Relaxed structures from a DFT study of CH2C(O)CHC(CH)O adsorbed on Ru(0001) precovered with 3.9 CO per nm²

They can include metastable forms and reference structures, such as a clean host or a free molecule. Learned potentials proposed many of the starting structures, and made any amorphous part.

A slab (C9H4O6Ru64), relaxed in rev-vdW-DF2 with the first 32 atoms held:
83
Lattice="10.8425 0 0 -5.4212 9.3898 0 0 0 22.5" pbc="T T F"
Ru 0 1.565 6
Ru 2.711 1.565 6
Ru 5.421 1.565 6
Ru 8.132 1.565 6
Ru -1.355 3.912 6
Ru 1.355 3.912 6
Ru 4.066 3.912 6
Ru 6.777 3.912 6
Ru -2.711 6.26 6
Ru 0 6.26 6
Ru 2.711 6.26 6
Ru 5.421 6.26 6
Ru -4.066 8.607 6
Ru -1.355 8.607 6
Ru 1.355 8.607 6
Ru 4.066 8.607 6
Ru 1.355 0.783 8.138
Ru 4.066 0.783 8.138
Ru 6.777 0.783 8.138
Ru 9.487 0.783 8.138
Ru 0 3.13 8.138
Ru 2.711 3.13 8.138
Ru 5.421 3.13 8.138
Ru 8.132 3.13 8.138
Ru -1.355 5.477 8.138
Ru 1.355 5.477 8.138
Ru 4.066 5.477 8.138
Ru 6.777 5.477 8.138
Ru -2.711 7.825 8.138
Ru 0 7.825 8.138
Ru 2.711 7.825 8.138
Ru 5.421 7.825 8.138
Ru 5.408 1.567 10.247
Ru 8.135 1.583 10.221
Ru 0.015 1.56 10.27
Ru 2.716 1.554 10.273
Ru -1.35 3.912 10.258
Ru 1.364 3.906 10.259
Ru 4.074 3.916 10.26
Ru 6.777 3.896 10.275
Ru 0 6.248 10.261
Ru -2.72 6.257 10.267
Ru 2.733 6.258 10.276
Ru 5.424 6.256 10.282
Ru -4.066 8.602 10.285
Ru -1.336 8.613 10.271
Ru 1.369 8.583 10.252
Ru 4.06 8.62 10.256
Ru 4.083 0.77 12.312
Ru 9.46 0.812 12.33
Ru 5.428 3.129 12.306
Ru 8.139 3.092 12.296
Ru 4.064 5.436 12.328
Ru 6.812 5.438 12.339
Ru -1.347 5.464 12.297
Ru -2.628 7.816 12.343
Ru 0.023 7.826 12.298
Ru 2.721 7.826 12.337
Ru 1.369 0.748 12.372
Ru 6.753 0.783 12.434
Ru -0.025 3.125 12.425
Ru 2.754 3.111 12.436
Ru 1.376 5.506 12.453
Ru 5.421 7.77 12.471
C 4.253 8.964 13.903
C 6.601 0.84 14.313
C 2.954 2.934 14.311
C -0.318 3.06 14.301
C 1.39 5.821 14.309
O 1.088 0.393 14.398
O 7.345 5.521 14.353
C 5.632 8.805 14.403
C -3.54 6.841 14.492
C -2.338 7.612 14.541
H 3.463 8.486 14.526
C 5.959 7.41 14.592
H -1.441 7.035 14.795
H 5.201 6.744 15.015
H -2.401 8.604 14.995
O -0.485 3.041 15.445
O 6.515 0.852 15.469
O 3.064 2.825 15.458
O 1.399 6.02 15.454

A slab (C9H4O6Ru64), relaxed in rev-vdW-DF2 with the first 32 atoms held:
83
Lattice="10.8425 0 0 -5.4212 9.3898 0 0 0 22.5" pbc="T T F"
Ru 0 1.565 6
Ru 2.711 1.565 6
Ru 5.421 1.565 6
Ru 8.132 1.565 6
Ru -1.355 3.912 6
Ru 1.355 3.912 6
Ru 4.066 3.912 6
Ru 6.777 3.912 6
Ru -2.711 6.26 6
Ru 0 6.26 6
Ru 2.711 6.26 6
Ru 5.421 6.26 6
Ru -4.066 8.607 6
Ru -1.355 8.607 6
Ru 1.355 8.607 6
Ru 4.066 8.607 6
Ru 1.355 0.783 8.138
Ru 4.066 0.783 8.138
Ru 6.777 0.783 8.138
Ru 9.487 0.783 8.138
Ru 0 3.13 8.138
Ru 2.711 3.13 8.138
Ru 5.421 3.13 8.138
Ru 8.132 3.13 8.138
Ru -1.355 5.477 8.138
Ru 1.355 5.477 8.138
Ru 4.066 5.477 8.138
Ru 6.777 5.477 8.138
Ru -2.711 7.825 8.138
Ru 0 7.825 8.138
Ru 2.711 7.825 8.138
Ru 5.421 7.825 8.138
Ru 5.408 1.566 10.247
Ru 8.135 1.582 10.221
Ru 0.015 1.56 10.27
Ru 2.716 1.554 10.273
Ru -1.351 3.912 10.258
Ru 1.364 3.906 10.259
Ru 4.074 3.916 10.26
Ru 6.777 3.896 10.275
Ru -0.001 6.248 10.261
Ru -2.72 6.257 10.267
Ru 2.733 6.258 10.276
Ru 5.424 6.255 10.281
Ru -4.066 8.602 10.285
Ru -1.336 8.613 10.271
Ru 1.368 8.583 10.252
Ru 4.059 8.62 10.256
Ru 4.083 0.768 12.312
Ru 9.459 0.81 12.329
Ru 5.428 3.128 12.306
Ru 8.138 3.091 12.296
Ru 4.063 5.434 12.328
Ru 6.811 5.437 12.339
Ru -1.347 5.464 12.297
Ru -2.629 7.815 12.343
Ru 0.023 7.825 12.298
Ru 2.719 7.825 12.337
Ru 1.368 0.746 12.373
Ru 6.753 0.782 12.435
Ru -0.026 3.123 12.425
Ru 2.752 3.109 12.436
Ru 1.375 5.504 12.452
Ru 5.421 7.768 12.47
C 4.249 8.959 13.9
C 6.595 0.831 14.313
C 2.955 2.906 14.307
C -0.335 3.048 14.298
C 1.391 5.788 14.314
O 1.082 0.39 14.399
O 7.344 5.519 14.353
C 5.628 8.8 14.402
C -3.542 6.839 14.492
C -2.341 7.611 14.541
H 3.458 8.475 14.519
C 5.956 7.406 14.591
H -1.444 7.036 14.8
H 5.198 6.738 15.013
H -2.407 8.604 14.991
O -0.513 3.023 15.44
O 6.505 0.838 15.47
O 3.067 2.778 15.452
O 1.403 5.966 15.462

A slab (C9H4O6Ru64), relaxed in rev-vdW-DF2 with the first 32 atoms held:
83
Lattice="10.8425 0 0 -5.4212 9.3898 0 0 0 22.5" pbc="T T F"
Ru 0 1.565 6
Ru 2.711 1.565 6
Ru 5.421 1.565 6
Ru 8.132 1.565 6
Ru -1.355 3.912 6
Ru 1.355 3.912 6
Ru 4.066 3.912 6
Ru 6.777 3.912 6
Ru -2.711 6.26 6
Ru 0 6.26 6
Ru 2.711 6.26 6
Ru 5.421 6.26 6
Ru -4.066 8.607 6
Ru -1.355 8.607 6
Ru 1.355 8.607 6
Ru 4.066 8.607 6
Ru 1.355 0.783 8.138
Ru 4.066 0.783 8.138
Ru 6.777 0.783 8.138
Ru 9.487 0.783 8.138
Ru 0 3.13 8.138
Ru 2.711 3.13 8.138
Ru 5.421 3.13 8.138
Ru 8.132 3.13 8.138
Ru -1.355 5.477 8.138
Ru 1.355 5.477 8.138
Ru 4.066 5.477 8.138
Ru 6.777 5.477 8.138
Ru -2.711 7.825 8.138
Ru 0 7.825 8.138
Ru 2.711 7.825 8.138
Ru 5.421 7.825 8.138
Ru 5.417 1.556 10.245
Ru 8.13 1.587 10.225
Ru 0.006 1.553 10.276
Ru 2.725 1.567 10.279
Ru -1.351 3.911 10.261
Ru 1.372 3.896 10.256
Ru 4.058 3.91 10.267
Ru 6.785 3.898 10.264
Ru -0.006 6.241 10.263
Ru 5.421 6.244 10.27
Ru -2.719 6.261 10.263
Ru 2.733 6.264 10.28
Ru -4.064 8.607 10.281
Ru -1.337 8.613 10.271
Ru 1.37 8.581 10.258
Ru 4.064 8.616 10.257
Ru 4.064 0.786 12.317
Ru 9.462 0.799 12.345
Ru 2.714 3.116 12.326
Ru 8.149 3.081 12.304
Ru 4.047 5.449 12.325
Ru -1.365 5.462 12.304
Ru 6.836 5.455 12.322
Ru -2.624 7.831 12.34
Ru 0.022 7.81 12.3
Ru 2.729 7.816 12.335
Ru 1.38 0.769 12.376
Ru 6.762 0.755 12.423
Ru -0.009 3.115 12.427
Ru 5.398 3.136 12.434
Ru 1.392 5.488 12.454
Ru 5.434 7.764 12.47
C 4.297 8.94 13.918
C 6.639 0.628 14.301
C -0.211 3.061 14.315
C 5.206 3.421 14.294
O 7.516 5.569 14.302
C 1.55 5.723 14.316
O 1.123 0.398 14.396
C 5.684 8.794 14.404
C -3.42 6.89 14.472
C -2.247 7.694 14.546
H 3.52 8.454 14.548
C 6.053 7.407 14.579
H -1.328 7.146 14.788
H 5.325 6.716 15.015
H -2.344 8.686 14.99
O 5.093 3.611 15.431
O 6.563 0.529 15.454
O -0.34 3.048 15.463
O 1.647 5.882 15.463

A slab (C9H4O6Ru64), relaxed in rev-vdW-DF2 with the first 32 atoms held:
83
Lattice="10.8425 0 0 -5.4212 9.3898 0 0 0 22.5" pbc="T T F"
Ru 0 1.565 6
Ru 2.711 1.565 6
Ru 5.421 1.565 6
Ru 8.132 1.565 6
Ru -1.355 3.912 6
Ru 1.355 3.912 6
Ru 4.066 3.912 6
Ru 6.777 3.912 6
Ru -2.711 6.26 6
Ru 0 6.26 6
Ru 2.711 6.26 6
Ru 5.421 6.26 6
Ru -4.066 8.607 6
Ru -1.355 8.607 6
Ru 1.355 8.607 6
Ru 4.066 8.607 6
Ru 1.355 0.783 8.138
Ru 4.066 0.783 8.138
Ru 6.777 0.783 8.138
Ru 9.487 0.783 8.138
Ru 0 3.13 8.138
Ru 2.711 3.13 8.138
Ru 5.421 3.13 8.138
Ru 8.132 3.13 8.138
Ru -1.355 5.477 8.138
Ru 1.355 5.477 8.138
Ru 4.066 5.477 8.138
Ru 6.777 5.477 8.138
Ru -2.711 7.825 8.138
Ru 0 7.825 8.138
Ru 2.711 7.825 8.138
Ru 5.421 7.825 8.138
Ru 0.017 1.567 10.244
Ru -1.349 3.898 10.24
Ru 2.7 6.257 10.232
Ru -1.348 8.595 10.244
Ru 8.141 1.546 10.26
Ru 2.708 1.567 10.271
Ru 5.443 1.561 10.268
Ru 1.357 3.904 10.274
Ru 4.076 3.886 10.258
Ru 6.774 3.914 10.257
Ru -2.706 6.248 10.282
Ru -0.001 6.268 10.284
Ru 5.435 6.273 10.267
Ru -4.063 8.615 10.253
Ru 1.377 8.601 10.282
Ru 4.065 8.61 10.272
Ru 6.781 0.747 12.328
Ru 5.417 3.115 12.309
Ru 2.68 3.174 12.343
Ru 1.339 5.415 12.334
Ru 4.134 5.417 12.308
Ru -0.005 7.826 12.314
Ru 5.43 7.817 12.342
Ru 1.376 0.76 12.367
Ru 4.067 0.768 12.433
Ru -0.038 3.143 12.351
Ru 8.097 3.13 12.43
Ru -1.325 5.448 12.385
Ru 6.776 5.474 12.359
Ru -2.711 7.851 12.365
Ru 9.455 0.783 12.483
Ru 2.669 7.805 12.512
C 0.007 1.505 13.806
C -2.621 6.354 13.776
C 3.119 9.218 14.042
O 2.197 4.572 14.148
C 3.959 0.75 14.32
C 7.921 3.084 14.31
C 3.238 5.429 14.357
O 5.078 7.787 14.361
C 3.771 7.951 14.422
C 4.562 4.915 14.467
C 2.848 6.84 14.539
H 7.786 0.242 14.735
H 4.638 3.841 14.691
H 5.325 5.553 14.917
O 0.182 1.699 14.97
O -2.737 6.264 14.961
H 1.885 7.005 15.032
O 3.912 0.751 15.478
O 7.796 3.033 15.46

A slab (C9H4O6Ru64), relaxed in rev-vdW-DF2 with the first 32 atoms held:
83
Lattice="10.8425 0 0 -5.4212 9.3898 0 0 0 22.5" pbc="T T F"
Ru 0 1.565 6
Ru 2.711 1.565 6
Ru 5.421 1.565 6
Ru 8.132 1.565 6
Ru -1.355 3.912 6
Ru 1.355 3.912 6
Ru 4.066 3.912 6
Ru 6.777 3.912 6
Ru -2.711 6.26 6
Ru 0 6.26 6
Ru 2.711 6.26 6
Ru 5.421 6.26 6
Ru -4.066 8.607 6
Ru -1.355 8.607 6
Ru 1.355 8.607 6
Ru 4.066 8.607 6
Ru 1.355 0.783 8.138
Ru 4.066 0.783 8.138
Ru 6.777 0.783 8.138
Ru 9.487 0.783 8.138
Ru 0 3.13 8.138
Ru 2.711 3.13 8.138
Ru 5.421 3.13 8.138
Ru 8.132 3.13 8.138
Ru -1.355 5.477 8.138
Ru 1.355 5.477 8.138
Ru 4.066 5.477 8.138
Ru 6.777 5.477 8.138
Ru -2.711 7.825 8.138
Ru 0 7.825 8.138
Ru 2.711 7.825 8.138
Ru 5.421 7.825 8.138
Ru 5.412 1.565 10.246
Ru 8.131 1.585 10.218
Ru 1.364 3.91 10.242
Ru 2.719 1.549 10.265
Ru 0.016 1.563 10.261
Ru -1.357 3.91 10.258
Ru 4.073 3.914 10.262
Ru 6.776 3.901 10.273
Ru 0.011 6.247 10.267
Ru -2.716 6.259 10.261
Ru 2.721 6.258 10.31
Ru 5.414 6.271 10.285
Ru -4.064 8.602 10.282
Ru -1.344 8.616 10.265
Ru 1.368 8.584 10.258
Ru 4.063 8.618 10.253
Ru 4.087 0.775 12.309
Ru 9.47 0.816 12.32
Ru 5.431 3.138 12.305
Ru 8.137 3.097 12.297
Ru 6.805 5.447 12.338
Ru -1.331 5.471 12.298
Ru -2.627 7.817 12.339
Ru 0.01 7.821 12.301
Ru 1.379 0.756 12.358
Ru 6.758 0.781 12.431
Ru -0.02 3.15 12.425
Ru 2.747 3.103 12.416
Ru 4.087 5.426 12.389
Ru 1.35 5.465 12.391
Ru 2.712 7.833 12.418
Ru 5.437 7.801 12.48
C 2.627 6.224 13.79
C 4.309 9.067 13.945
C 6.61 0.869 14.31
C 2.965 2.917 14.293
C -0.235 3.215 14.308
O 7.326 5.543 14.35
O 1.165 0.439 14.388
C 5.692 8.866 14.408
C -3.529 6.863 14.489
C -2.309 7.606 14.529
C 5.986 7.465 14.603
H 3.525 8.642 14.6
H -1.423 7.009 14.781
O 2.768 6.197 14.982
H 5.212 6.826 15.039
H -2.347 8.6 14.982
O 3.087 2.8 15.436
O 6.528 0.903 15.466
O -0.366 3.257 15.456
